Relaxed structures from a DFT study of interstitial H in amorphous In-Zn oxide (In:Zn = 1:2)

They can include metastable forms and reference structures, such as a clean host or a free molecule. Learned potentials proposed many of the starting structures, and made any amorphous part.

A periodic cell (HIn24O84Zn48, charge -1), relaxed in r2SCAN:
157
Lattice="12.6061 0 0 0 12.6061 0 0 0 12.6061" pbc="T T T"
O 4.813 4.554 0.038
Zn 4.903 8.241 0.224
O 12.589 8.403 0.237
Zn 4.191 12.522 0.265
Zn 1.204 11.82 0.426
Zn 11.764 6.686 0.547
In 8.105 9.957 0.52
O 10.254 10.251 0.532
O 9.548 4.99 0.575
Zn 8.08 3.773 0.949
O 12.524 4.941 0.876
In 11.832 1.477 0.99
O 4.198 1.799 1.089
O 6.095 9.495 1.121
Zn 2.471 2.711 1.2
In 8.634 6.75 1.48
Zn 8.729 0.611 1.561
O 1.211 1.24 1.668
O 1.868 7.162 1.746
O 7.533 2.158 1.849
O 7.157 5.346 1.867
O 0.769 10.699 1.909
In 5.053 5.029 2.045
O 4.786 7.154 2.02
Zn 0.728 8.758 2.048
Zn 1.399 5.322 2.141
Zn 11.325 10.929 2.059
O 7.877 11.478 2.062
O 4.129 11.9 2.123
O 10.638 0.146 2.182
O 10.688 2.747 2.178
O 10.655 6.763 2.265
Zn 5.906 11.179 2.252
O 2.92 4.214 2.411
In 11.016 4.684 2.503
O 8.207 8.402 2.756
Zn 2.529 11.105 2.818
Zn 4.361 1.169 2.904
Zn 3.174 7.538 3.124
In 6.18 8.316 3.105
Zn 8.61 10.257 3.54
Zn 1.268 1.059 3.619
Zn 11.022 8.056 3.616
O 10.638 9.98 3.629
Zn 10.669 1.464 3.678
O 5.285 3.818 3.701
O 0.165 4.941 3.684
O 3.099 9.421 3.673
In 6.94 2.421 3.826
O 0.424 8.289 3.979
O 6.128 10.278 3.981
O 3.006 1.809 4.222
O 5.648 0.827 4.296
O 1.531 11.82 4.428
O 8.95 1.552 4.529
In 3.28 3.964 4.607
O 2.764 6.197 4.556
O 12.339 1.667 4.651
Zn 0.778 6.517 4.758
O 10.309 4.362 4.902
O 5.385 7.784 5.003
Zn 4.483 9.652 5.128
In 1.483 9.765 5.114
Zn 6.167 11.773 5.236
In 12.333 3.713 5.452
O 10.624 7.695 5.465
O 8.756 10.651 5.474
Zn 9.141 0.004 5.652
O 7.264 3.308 5.688
Zn 9.721 6.006 5.793
In 10.658 9.881 5.827
In 3.638 0.73 5.913
Zn 9.232 3.069 5.86
Zn 0.108 12.518 5.899
O 1.726 3.655 6.115
O 4.332 11.397 6.097
In 3.844 6.839 6.253
O 4.359 4.64 6.408
O 7.915 6.47 6.397
O 2.883 8.829 6.39
In 6.416 5.038 6.494
O 0.097 5.878 6.465
O 0.032 10.394 6.486
O 7.339 12.596 6.538
Zn 6.752 8.048 6.635
O 10.854 12.472 6.563
O 1.758 0.523 6.902
O 6.303 9.817 7.041
Zn 11.496 7.266 7.321
Zn 7.841 10.853 7.335
O 4.761 1.693 7.418
In 6.914 1.81 7.357
O 11.892 2.807 7.458
O 5.557 6.809 7.597
Zn 1.185 2.213 7.73
O 9.022 2.432 7.697
O 10.197 5.801 7.811
O 10.508 9.107 7.775
In 1.428 5.096 7.869
Zn 4.704 10.443 7.875
Zn 10.588 1.22 7.957
O 2.816 6.611 8.135
O 6.5 3.816 8.249
Zn 2.168 8.542 8.209
In 4.389 3.585 8.458
Zn 8.598 6.591 8.47
Zn 2.226 12.198 8.545
Zn 10.98 4.181 8.553
H 8.794 11.234 8.561
O 0.318 7.952 8.654
In 12.196 9.954 8.665
O 2.344 3.469 8.8
O 7.992 8.27 9.119
O 3.926 9.042 9.14
Zn 9.188 9.728 9.228
O 1.518 10.487 9.19
O 4.085 11.766 9.211
In 4.62 7.109 9.425
O 1.377 1.055 9.515
O 7.11 1.288 9.52
O 12.584 4.902 9.5
Zn 5.195 0.632 9.738
In 7.908 3.382 9.697
O 10.739 0.564 9.813
O 4.564 5.118 10.004
Zn 0.048 6.798 10.139
O 9.907 3.727 10.182
O 7.949 5.665 10.214
O 4.44 2.329 10.323
O 10.882 9.987 10.331
Zn 2.529 2.224 10.446
Zn 12.526 0.826 10.603
In 3.142 10.351 10.633
Zn 7.581 7.676 10.858
Zn 7.553 0.114 11.087
Zn 10.139 2.059 11.063
O 8.239 10.909 11.216
Zn 6.166 5.286 11.31
Zn 9.648 5.421 11.252
O 1.656 6.121 11.295
O 11.064 6.772 11.274
O 5.723 7.286 11.302
In 0.334 4.302 11.514
Zn 3.264 4.954 11.466
In 10.273 11.671 11.477
O 11.962 2.47 11.738
O 7.195 3.504 11.714
O 5.754 0.352 11.809
Zn 10.825 8.752 11.909
O 2.677 11.947 11.88
O 2.156 3.36 11.964
O 3.248 8.892 12.091
O 9.159 0.824 12.188
In 5.466 2.472 12.198
O 12.154 12.402 12.22
Zn 1.835 7.672 12.435
O 8.681 8.022 12.402

A periodic cell (HIn24O84Zn48, charge -1), relaxed in HSE06:
157
Lattice="12.6061 0 0 0 12.6061 0 0 0 12.6061" pbc="T T T"
O 4.81 4.555 0.04
Zn 4.918 8.244 0.216
O 12.602 8.416 0.241
Zn 1.135 11.566 0.274
Zn 4.137 12.535 0.257
Zn 11.757 6.703 0.54
In 8.11 9.974 0.501
O 10.254 10.267 0.513
O 9.548 4.997 0.582
Zn 8.062 3.784 0.937
O 12.542 4.969 0.868
In 11.896 1.458 1.015
O 4.198 1.805 1.076
O 6.118 9.486 1.12
Zn 2.488 2.748 1.206
In 8.634 6.753 1.489
Zn 8.747 0.611 1.573
O 1.22 1.357 1.748
O 7.148 5.364 1.831
O 1.879 7.17 1.757
O 7.579 2.175 1.877
O 0.762 10.681 1.897
In 5.062 5.036 2.041
O 4.795 7.156 2.028
Zn 0.731 8.744 2.076
Zn 11.303 10.934 2.069
O 7.891 11.46 2.054
O 4.123 11.898 2.108
O 10.662 0.162 2.184
O 10.737 2.754 2.162
Zn 1.405 5.335 2.165
Zn 5.907 11.171 2.249
O 10.653 6.753 2.262
O 2.94 4.242 2.428
In 11.04 4.685 2.462
O 8.2 8.353 2.811
Zn 2.509 11.13 2.815
Zn 4.358 1.159 2.897
Zn 3.186 7.542 3.136
In 6.18 8.316 3.1
Zn 8.61 10.229 3.538
Zn 11.011 8.032 3.634
O 10.638 9.959 3.628
Zn 1.279 1.105 3.667
Zn 10.681 1.499 3.671
O 5.302 3.829 3.69
O 0.148 4.953 3.685
O 3.071 9.434 3.667
In 6.951 2.422 3.827
O 0.415 8.282 3.998
O 6.119 10.268 3.974
O 5.699 0.81 4.224
O 3.046 1.808 4.26
O 1.504 11.819 4.425
O 8.969 1.552 4.536
In 3.303 3.967 4.608
O 2.769 6.198 4.565
O 12.333 1.685 4.683
Zn 0.786 6.508 4.775
O 10.314 4.354 4.939
O 5.366 7.785 4.987
Zn 4.469 9.659 5.104
In 1.472 9.769 5.108
Zn 6.163 11.789 5.218
In 12.326 3.725 5.457
O 10.613 7.691 5.482
O 8.777 10.655 5.468
Zn 9.154 0.007 5.663
O 7.254 3.291 5.694
Zn 9.719 5.997 5.817
In 10.656 9.861 5.825
In 3.628 0.727 5.945
Zn 9.225 3.055 5.867
Zn 0.098 12.517 5.902
O 1.722 3.674 6.091
O 4.336 11.409 6.079
In 3.845 6.838 6.248
O 4.371 4.639 6.4
O 7.9 6.445 6.407
O 2.869 8.826 6.372
In 6.417 5.016 6.498
O 0.098 5.877 6.481
O 0.02 10.38 6.475
O 7.34 12.601 6.53
Zn 6.727 8.032 6.603
O 10.857 12.484 6.591
O 1.759 0.517 6.915
O 6.305 9.803 7.034
Zn 11.492 7.264 7.335
Zn 7.837 10.849 7.31
O 4.774 1.702 7.402
In 6.921 1.802 7.365
O 11.895 2.826 7.469
O 5.547 6.798 7.584
Zn 1.175 2.212 7.72
O 9.008 2.435 7.713
O 10.195 5.811 7.835
O 10.52 9.119 7.775
In 1.427 5.088 7.861
Zn 4.707 10.437 7.854
Zn 10.58 1.232 7.975
O 2.813 6.596 8.114
Zn 2.163 8.521 8.189
O 6.501 3.813 8.254
In 4.398 3.583 8.447
Zn 8.577 6.585 8.477
Zn 10.985 4.193 8.575
H 8.778 11.23 8.562
Zn 2.21 12.201 8.575
O 0.316 7.95 8.665
In 12.204 9.944 8.656
O 2.357 3.469 8.762
O 8.011 8.27 9.14
O 3.925 9.018 9.113
Zn 9.206 9.725 9.226
O 1.513 10.477 9.191
O 4.086 11.751 9.197
In 4.625 7.098 9.405
O 1.369 1.066 9.525
O 7.101 1.291 9.518
O 12.604 4.891 9.521
Zn 5.189 0.625 9.743
In 7.904 3.372 9.699
O 10.73 0.587 9.837
O 4.554 5.119 9.989
O 9.889 3.725 10.195
O 7.94 5.659 10.225
Zn 0.054 6.787 10.151
O 4.431 2.33 10.302
O 10.902 10.021 10.323
Zn 2.521 2.26 10.42
Zn 12.513 0.854 10.61
In 3.167 10.316 10.593
Zn 7.579 7.674 10.87
Zn 7.537 0.131 11.109
Zn 10.147 2.075 11.107
O 8.237 10.927 11.221
Zn 6.156 5.283 11.301
Zn 9.642 5.426 11.26
O 1.654 6.129 11.307
O 11.056 6.795 11.277
O 5.711 7.285 11.277
In 0.345 4.302 11.531
Zn 3.265 4.968 11.46
In 10.26 11.691 11.467
O 7.172 3.485 11.703
O 5.719 0.359 11.798
O 11.972 2.476 11.772
Zn 10.853 8.784 11.897
O 2.666 11.864 11.863
O 2.162 3.373 11.954
O 3.263 8.88 12.063
O 9.146 0.822 12.193
In 5.436 2.477 12.172
O 12.153 12.397 12.215
O 8.656 8.028 12.43
Zn 1.846 7.675 12.45

A periodic cell (HIn24O84Zn48, charge +1), relaxed in r2SCAN:
157
Lattice="12.6061 0 0 0 12.6061 0 0 0 12.6061" pbc="T T T"
O 4.674 4.51 0.057
Zn 4.839 8.278 0.219
O 12.546 8.357 0.271
Zn 4.244 12.443 0.266
Zn 1.217 11.898 0.427
In 7.993 9.954 0.465
O 9.518 5.019 0.574
Zn 11.762 6.629 0.564
O 10.166 10.208 0.624
O 12.482 4.867 0.817
In 11.824 1.522 0.882
Zn 8.021 3.825 0.95
O 4.196 1.733 1.088
Zn 2.475 2.657 1.139
O 6.025 9.549 1.113
Zn 8.718 0.669 1.54
In 8.618 6.781 1.457
O 1.176 1.202 1.632
O 1.835 7.101 1.729
O 7.484 2.178 1.797
O 7.088 5.409 1.782
O 0.743 10.671 1.828
In 4.999 5.05 2.037
Zn 1.394 5.233 2.045
O 4.756 7.179 1.998
Zn 0.7 8.72 2.045
O 7.836 11.524 1.964
O 10.642 0.147 2.087
O 10.681 2.744 2.106
Zn 11.368 10.937 2.094
O 4.105 11.845 2.139
O 10.618 6.774 2.324
O 2.905 4.136 2.398
Zn 5.923 11.257 2.443
In 10.961 4.686 2.488
O 8.175 8.431 2.701
Zn 2.464 11.077 2.778
Zn 4.372 1.095 2.901
Zn 3.148 7.522 3.09
In 6.142 8.353 3.072
Zn 8.712 10.287 3.302
Zn 1.311 1.046 3.611
Zn 10.718 1.457 3.592
O 0.167 4.892 3.597
O 5.302 3.903 3.735
Zn 10.97 8.045 3.728
O 2.975 9.398 3.656
O 10.673 9.981 3.658
In 6.863 2.4 3.784
O 0.348 8.216 3.961
O 6.085 10.22 4.073
O 3.058 1.711 4.243
O 5.676 0.757 4.334
O 8.954 1.652 4.392
O 1.369 11.735 4.37
O 2.792 6.158 4.513
O 12.35 1.667 4.62
In 3.289 3.9 4.583
Zn 0.839 6.449 4.63
O 10.298 4.492 4.804
O 5.282 7.8 4.978
Zn 4.351 9.728 5.027
In 1.321 9.715 5.1
O 8.617 10.838 5.157
Zn 9.06 0.103 5.442
In 12.349 3.734 5.359
Zn 9.194 3.185 5.696
O 7.22 3.255 5.668
O 10.517 7.889 5.682
Zn 9.662 6.068 5.779
Zn 6.74 11.136 5.837
Zn 0.151 12.504 5.845
In 3.983 0.617 5.856
In 10.442 10.047 5.852
O 1.741 3.609 6.041
O 4.686 11.269 6.226
O 0.146 5.825 6.349
In 3.737 6.844 6.255
O 4.293 4.6 6.438
In 6.333 4.992 6.431
O 7.84 6.434 6.367
Zn 6.601 7.964 6.437
O 2.772 8.854 6.364
O 10.807 0.026 6.472
O 12.464 10.371 6.497
O 1.954 0.428 6.769
O 7.812 12.534 7.023
Zn 11.62 7.152 7.193
In 7.061 1.832 7.384
O 12.057 2.987 7.405
O 6.547 9.679 7.351
O 4.923 1.592 7.484
Zn 1.371 2.148 7.517
O 9.154 2.642 7.572
O 5.461 6.813 7.571
Zn 10.797 1.575 7.692
In 1.402 5.001 7.83
O 10.174 5.898 7.763
O 10.036 10.303 7.965
Zn 4.734 10.359 7.965
O 2.655 6.65 8.128
H 7.125 9.365 8.103
Zn 9.401 12.144 8.115
O 6.503 3.839 8.221
Zn 2.044 8.603 8.184
Zn 8.513 6.614 8.407
In 4.411 3.531 8.463
Zn 10.894 4.254 8.511
Zn 2.268 12.147 8.462
O 0.057 8.053 8.571
O 2.359 3.401 8.742
In 12.067 10.088 8.674
O 7.959 8.338 9.113
O 3.865 9.021 9.134
O 1.468 10.451 9.132
O 4.088 11.737 9.233
O 1.31 0.994 9.366
O 12.535 4.942 9.431
In 4.489 7.067 9.404
O 10.575 0.484 9.513
O 7.203 1.387 9.562
Zn 9.125 9.695 9.643
Zn 5.215 0.641 9.665
In 7.825 3.523 9.757
O 4.501 5.09 9.997
Zn 12.595 6.827 10.077
O 9.858 3.737 10.151
O 7.962 5.725 10.161
O 4.396 2.284 10.313
Zn 12.441 0.777 10.437
Zn 2.465 2.132 10.38
O 10.933 9.938 10.465
In 3.078 10.357 10.632
Zn 7.488 7.604 10.835
Zn 10.07 1.996 10.882
Zn 7.567 0.156 11.089
O 8.289 10.905 11.078
Zn 9.639 5.429 11.247
O 1.59 6.111 11.243
O 11.052 6.753 11.28
O 5.636 7.276 11.286
In 0.266 4.278 11.43
Zn 3.166 4.897 11.431
Zn 6.013 5.315 11.405
O 11.894 2.413 11.562
In 10.308 11.613 11.647
O 7.09 3.608 11.736
O 5.775 0.336 11.774
O 2.07 3.285 11.897
O 2.688 11.976 11.87
Zn 10.786 8.689 12.008
O 9.194 0.794 12.129
O 3.178 8.884 12.072
O 12.176 12.419 12.106
In 5.42 2.448 12.188
O 8.629 8.045 12.34
Zn 1.791 7.636 12.42

A periodic cell (HIn24O84Zn48, charge +1), relaxed in HSE06:
157
Lattice="12.6061 0 0 0 12.6061 0 0 0 12.6061" pbc="T T T"
O 4.665 4.516 0.055
Zn 4.845 8.281 0.21
O 12.544 8.347 0.282
Zn 4.23 12.45 0.26
Zn 1.195 11.88 0.402
In 8 9.958 0.457
O 9.507 5.022 0.585
Zn 11.738 6.626 0.561
O 10.165 10.215 0.615
O 12.487 4.878 0.818
In 11.835 1.525 0.884
Zn 7.998 3.829 0.953
O 4.196 1.74 1.073
Zn 2.476 2.663 1.134
O 6.045 9.533 1.114
In 8.61 6.776 1.464
Zn 8.721 0.659 1.55
O 1.173 1.214 1.637
O 1.845 7.114 1.739
O 7.513 2.183 1.833
O 7.076 5.418 1.772
O 0.743 10.672 1.826
In 4.998 5.048 2.029
O 4.763 7.173 2.007
O 7.843 11.503 1.959
O 10.653 0.163 2.083
O 10.72 2.76 2.103
Zn 1.393 5.252 2.058
Zn 0.705 8.723 2.051
Zn 11.359 10.945 2.106
O 4.112 11.849 2.135
O 10.606 6.763 2.327
O 2.9 4.143 2.398
Zn 5.923 11.232 2.441
In 10.974 4.692 2.488
O 8.166 8.387 2.742
Zn 2.464 11.077 2.779
Zn 4.364 1.099 2.895
Zn 3.157 7.525 3.1
In 6.141 8.341 3.072
Zn 8.688 10.256 3.32
Zn 1.311 1.058 3.621
Zn 10.723 1.481 3.586
O 0.159 4.907 3.604
O 5.292 3.882 3.702
Zn 10.971 8.039 3.73
O 2.974 9.405 3.661
O 10.662 9.973 3.658
In 6.859 2.396 3.794
O 0.349 8.219 3.97
O 6.103 10.201 4.071
O 5.672 0.768 4.327
O 3.066 1.71 4.255
O 8.959 1.64 4.394
O 1.355 11.727 4.369
O 2.799 6.157 4.519
O 12.352 1.685 4.627
In 3.3 3.9 4.574
Zn 0.849 6.451 4.644
O 10.305 4.491 4.816
O 5.274 7.8 4.975
Zn 4.357 9.726 5.026
In 1.32 9.716 5.096
O 8.633 10.832 5.173
In 12.354 3.746 5.357
Zn 9.072 0.101 5.457
Zn 9.188 3.176 5.68
O 7.214 3.253 5.667
O 10.516 7.883 5.684
Zn 9.658 6.064 5.796
In 10.445 10.025 5.849
Zn 0.158 12.498 5.842
In 4.008 0.619 5.854
Zn 6.755 11.122 5.858
O 1.746 3.629 6.019
O 4.695 11.269 6.223
In 3.738 6.837 6.252
O 4.315 4.596 6.422
In 6.342 4.98 6.448
O 0.151 5.825 6.36
O 7.831 6.418 6.383
Zn 6.589 7.949 6.433
O 2.755 8.84 6.35
O 10.821 0.037 6.486
O 12.456 10.351 6.49
O 1.975 0.43 6.765
O 7.822 12.539 7.031
Zn 11.62 7.148 7.198
In 7.08 1.833 7.394
O 12.07 3.011 7.399
O 6.547 9.66 7.362
O 4.946 1.601 7.468
Zn 1.388 2.156 7.485
O 9.153 2.639 7.557
O 5.447 6.805 7.568
Zn 10.809 1.601 7.686
In 1.395 4.997 7.829
O 10.173 5.907 7.778
O 10.055 10.296 7.961
Zn 4.74 10.358 7.97
O 2.655 6.634 8.11
H 7.123 9.341 8.11
Zn 9.44 12.144 8.095
O 6.509 3.837 8.229
Zn 2.041 8.59 8.171
In 4.42 3.531 8.447
Zn 8.507 6.613 8.423
Zn 10.897 4.265 8.523
Zn 2.262 12.156 8.471
O 0.056 8.049 8.582
O 2.376 3.406 8.704
In 12.071 10.072 8.669
O 7.968 8.344 9.123
O 3.85 9.009 9.124
O 1.456 10.454 9.128
O 4.085 11.727 9.234
O 1.304 1.005 9.363
O 12.547 4.931 9.448
In 4.483 7.065 9.391
O 10.583 0.51 9.503
O 7.206 1.399 9.562
Zn 9.127 9.71 9.641
Zn 5.211 0.639 9.668
In 7.808 3.522 9.774
O 4.49 5.094 9.981
O 9.833 3.735 10.149
Zn 12.586 6.815 10.089
O 7.947 5.721 10.174
Zn 2.457 2.162 10.349
O 4.389 2.291 10.29
Zn 12.429 0.792 10.427
O 10.937 9.966 10.461
In 3.068 10.341 10.615
Zn 7.484 7.608 10.841
Zn 10.077 1.996 10.882
Zn 7.563 0.168 11.101
O 8.291 10.911 11.086
Zn 9.625 5.426 11.26
O 1.579 6.113 11.255
O 11.034 6.765 11.282
O 5.626 7.279 11.263
In 0.272 4.279 11.447
Zn 3.16 4.904 11.42
Zn 5.997 5.319 11.395
O 11.892 2.426 11.576
O 7.064 3.598 11.738
In 10.304 11.619 11.657
O 5.762 0.354 11.761
O 2.068 3.289 11.884
O 2.688 11.929 11.874
Zn 10.812 8.712 12.001
O 3.185 8.872 12.045
O 9.194 0.789 12.127
O 12.163 12.432 12.099
In 5.386 2.457 12.161
Zn 1.792 7.639 12.431
O 8.604 8.045 12.364

A periodic cell (HIn24O84Zn48, charge +1), relaxed in r2SCAN:
157
Lattice="12.6061 0 0 0 12.6061 0 0 0 12.6061" pbc="T T T"
O 4.859 4.559 0.042
Zn 4.882 8.253 0.2
Zn 4.222 12.523 0.244
O 12.349 8.053 0.324
O 9.643 5.262 0.408
In 8.051 10.018 0.413
O 10.2 10.346 0.545
Zn 1.222 11.895 0.458
Zn 11.396 6.421 0.619
Zn 8.25 3.825 0.919
O 12.489 4.851 0.882
In 11.832 1.585 0.956
O 4.25 1.779 1.119
O 6.079 9.527 1.065
Zn 2.532 2.7 1.201
Zn 8.712 0.665 1.503
O 1.209 1.246 1.632
In 8.585 6.813 1.561
O 1.856 7.129 1.748
O 7.487 2.207 1.752
O 0.73 10.582 1.8
O 7.248 5.282 1.881
In 5.103 5.05 2.041
O 4.834 7.178 2.036
Zn 0.599 8.64 2.04
O 7.843 11.517 1.961
O 10.642 0.206 2.125
O 10.521 2.831 2.053
Zn 1.404 5.263 2.061
Zn 11.355 10.988 2.054
O 4.068 11.881 2.112
Zn 5.873 11.197 2.201
O 2.96 4.21 2.406
O 10.524 6.652 2.529
Zn 2.462 11.036 2.749
In 11.044 4.633 2.765
O 8.163 8.421 2.848
Zn 4.381 1.092 2.926
Zn 3.177 7.526 3.091
In 6.136 8.4 3.162
Zn 8.696 10.288 3.346
Zn 1.323 1.072 3.583
Zn 10.673 1.513 3.604
O 10.688 9.972 3.598
O 0.287 4.846 3.702
O 3.01 9.396 3.657
In 6.936 2.495 3.766
O 5.319 3.919 3.753
Zn 10.958 8.033 3.794
O 0.35 8.195 3.986
O 5.978 10.348 3.957
O 3.052 1.761 4.245
O 5.705 0.857 4.327
O 8.938 1.672 4.414
O 1.409 11.765 4.359
O 12.36 1.748 4.524
In 3.308 3.959 4.612
O 2.841 6.199 4.551
Zn 0.881 6.454 4.708
O 10.357 4.429 4.912
O 5.368 7.922 5.102
In 1.355 9.722 5.078
Zn 4.335 9.741 5.11
O 8.675 10.778 5.225
Zn 6.295 11.792 5.209
Zn 9.093 0.115 5.492
In 12.409 3.677 5.502
O 7.271 3.34 5.667
O 10.552 7.894 5.728
Zn 9.235 3.124 5.823
Zn 9.681 6.073 5.789
In 10.599 10.13 5.793
Zn 0.156 12.588 5.794
In 3.733 0.702 5.947
O 1.803 3.582 6.152
O 4.52 11.372 6.2
In 3.807 6.896 6.295
O 2.782 8.852 6.349
O 10.875 12.548 6.291
O 0.191 5.786 6.409
O 7.877 6.493 6.432
O 4.319 4.671 6.46
In 6.37 5.043 6.476
O 12.553 10.332 6.533
O 7.439 12.556 6.61
Zn 6.671 8.098 6.659
O 1.806 0.462 6.861
Zn 11.611 7.107 7.228
Zn 8.093 10.796 7.202
In 6.95 1.809 7.318
O 11.962 2.734 7.45
O 4.806 1.676 7.455
O 9.071 2.388 7.614
O 5.519 6.83 7.637
O 6.634 9.713 7.634
O 10.223 5.736 7.725
Zn 10.625 1.162 7.848
Zn 1.273 2.154 7.752
In 1.514 5.036 7.866
O 9.93 10.322 7.856
Zn 4.907 10.481 7.991
O 6.511 3.806 8.218
O 2.701 6.713 8.165
Zn 2.063 8.671 8.173
Zn 8.544 6.467 8.382
In 4.428 3.569 8.497
Zn 11.012 4.13 8.489
O 0.073 8.068 8.543
Zn 2.259 12.13 8.515
In 12.026 10.101 8.638
O 2.389 3.437 8.852
O 3.902 9.085 9.101
O 1.456 10.448 9.158
O 4.103 11.775 9.253
O 12.592 4.905 9.449
In 4.53 7.154 9.449
O 1.478 1.013 9.516
O 7.136 1.286 9.488
O 8.799 8.019 9.468
Zn 9.097 9.857 9.567
O 10.814 0.518 9.724
In 7.88 3.345 9.688
Zn 5.204 0.653 9.763
O 4.526 5.158 10.003
Zn 0.101 6.809 10.008
O 9.898 3.707 10.09
O 7.856 5.598 10.103
H 10.211 7.403 10.174
O 4.53 2.36 10.408
O 10.995 9.996 10.442
Zn 2.617 2.174 10.488
Zn 12.588 0.842 10.561
In 3.098 10.327 10.629
O 10.846 6.936 10.804
Zn 10.176 2.029 10.934
Zn 7.621 7.588 10.883
Zn 7.595 0.154 11.039
O 8.295 10.917 11.034
Zn 9.569 5.373 11.101
O 1.593 6.115 11.241
Zn 6.141 5.273 11.267
O 5.769 7.326 11.267
In 0.361 4.295 11.482
Zn 3.275 4.91 11.471
In 10.371 11.722 11.497
O 11.961 2.485 11.659
O 7.29 3.526 11.733
O 5.834 0.335 11.847
O 2.702 11.907 11.905
O 2.17 3.35 11.973
O 3.19 8.767 12.011
Zn 10.803 8.798 12.03
O 9.185 0.825 12.114
O 12.201 12.482 12.22
In 5.612 2.454 12.315
Zn 1.742 7.602 12.458
O 8.703 8.075 12.465

A periodic cell (HIn24O84Zn48, charge +1), relaxed in HSE06:
157
Lattice="12.6061 0 0 0 12.6061 0 0 0 12.6061" pbc="T T T"
O 4.835 4.566 0.034
Zn 4.885 8.265 0.188
Zn 4.206 12.523 0.241
O 12.351 8.068 0.338
O 9.615 5.254 0.427
In 8.063 10.027 0.408
Zn 1.205 11.843 0.412
O 10.204 10.365 0.535
Zn 11.378 6.437 0.617
Zn 8.187 3.844 0.915
O 12.488 4.884 0.87
In 11.865 1.58 0.968
O 4.251 1.784 1.098
O 6.099 9.521 1.056
Zn 2.536 2.711 1.192
Zn 8.731 0.661 1.52
O 1.223 1.264 1.645
In 8.578 6.813 1.572
O 7.551 2.22 1.8
O 1.862 7.141 1.752
O 0.736 10.589 1.801
O 7.212 5.317 1.856
In 5.089 5.052 2.031
O 4.835 7.178 2.042
O 7.858 11.499 1.957
O 10.663 0.218 2.128
O 10.613 2.836 2.082
Zn 1.398 5.279 2.07
Zn 0.612 8.647 2.054
Zn 11.35 10.994 2.066
O 4.08 11.884 2.106
Zn 5.882 11.178 2.206
O 2.952 4.217 2.406
O 10.513 6.648 2.53
In 11.05 4.648 2.771
Zn 2.467 11.045 2.759
Zn 4.388 1.101 2.915
O 8.149 8.389 2.879
Zn 3.181 7.53 3.097
In 6.132 8.389 3.159
Zn 8.685 10.261 3.36
Zn 1.334 1.086 3.591
Zn 10.691 1.527 3.609
O 10.685 9.964 3.602
O 5.312 3.889 3.71
O 0.279 4.862 3.705
O 3.002 9.402 3.66
In 6.948 2.49 3.776
Zn 10.964 8.029 3.801
O 0.355 8.198 3.997
O 5.993 10.329 3.958
O 5.736 0.849 4.285
O 3.074 1.754 4.258
O 8.958 1.664 4.431
O 1.4 11.756 4.367
O 12.377 1.75 4.549
In 3.325 3.958 4.603
O 2.85 6.196 4.554
Zn 0.894 6.453 4.72
O 10.366 4.432 4.917
O 5.359 7.916 5.09
In 1.354 9.723 5.081
Zn 4.336 9.737 5.101
O 8.697 10.777 5.233
Zn 6.284 11.802 5.202
Zn 9.11 0.114 5.518
In 12.415 3.686 5.497
O 7.268 3.343 5.665
O 10.55 7.888 5.73
Zn 9.235 3.12 5.815
Zn 9.678 6.069 5.806
In 10.601 10.115 5.797
Zn 0.157 12.602 5.788
In 3.73 0.699 5.955
O 1.808 3.604 6.127
O 4.514 11.378 6.184
In 3.81 6.89 6.285
O 2.776 8.841 6.337
O 10.889 12.539 6.317
O 4.344 4.668 6.439
O 0.193 5.784 6.417
In 6.382 5.036 6.495
O 7.873 6.48 6.457
O 12.543 10.29 6.534
Zn 6.658 8.088 6.643
O 7.438 12.555 6.608
O 1.817 0.464 6.863
Zn 11.614 7.105 7.227
Zn 8.093 10.787 7.187
In 6.963 1.806 7.319
O 4.824 1.688 7.421
O 11.964 2.754 7.441
O 9.064 2.384 7.607
O 5.508 6.825 7.625
O 6.632 9.707 7.62
Zn 1.268 2.158 7.732
O 10.228 5.74 7.738
Zn 10.623 1.172 7.855
In 1.51 5.035 7.858
O 9.934 10.3 7.857
Zn 4.907 10.474 7.982
O 2.704 6.697 8.141
O 6.513 3.8 8.221
Zn 2.062 8.658 8.16
Zn 8.558 6.472 8.406
In 4.431 3.567 8.468
Zn 11.013 4.133 8.504
Zn 2.243 12.136 8.531
O 0.072 8.057 8.555
In 12.028 10.079 8.631
O 2.4 3.44 8.808
O 3.893 9.069 9.096
O 1.447 10.442 9.153
O 4.098 11.763 9.242
In 4.532 7.147 9.427
O 1.458 1.026 9.51
O 7.134 1.289 9.483
O 0 4.89 9.464
O 8.816 8.009 9.51
Zn 9.12 9.846 9.579
O 10.803 0.533 9.738
In 7.861 3.34 9.697
Zn 5.202 0.641 9.759
O 4.512 5.159 9.981
Zn 0.087 6.794 10.014
O 9.868 3.695 10.093
O 7.846 5.591 10.119
H 10.206 7.384 10.232
O 4.511 2.358 10.363
O 11.014 10.023 10.44
Zn 2.596 2.208 10.452
Zn 12.571 0.864 10.561
In 3.094 10.311 10.608
O 10.849 6.914 10.844
Zn 7.621 7.583 10.912
Zn 10.178 2.034 10.96
O 8.301 10.92 11.039
Zn 7.588 0.162 11.053
Zn 9.55 5.351 11.123
O 1.585 6.123 11.247
O 5.755 7.33 11.243
Zn 6.116 5.28 11.255
In 0.361 4.302 11.5
Zn 3.26 4.932 11.454
In 10.367 11.738 11.496
O 11.96 2.499 11.682
O 7.244 3.51 11.725
O 5.809 0.351 11.82
O 2.705 11.869 11.895
O 2.166 3.359 11.956
O 3.188 8.775 12.001
Zn 10.84 8.839 12.034
O 9.177 0.819 12.119
O 12.196 12.493 12.216
In 5.546 2.467 12.254
Zn 1.742 7.609 12.465
O 8.695 8.081 12.494
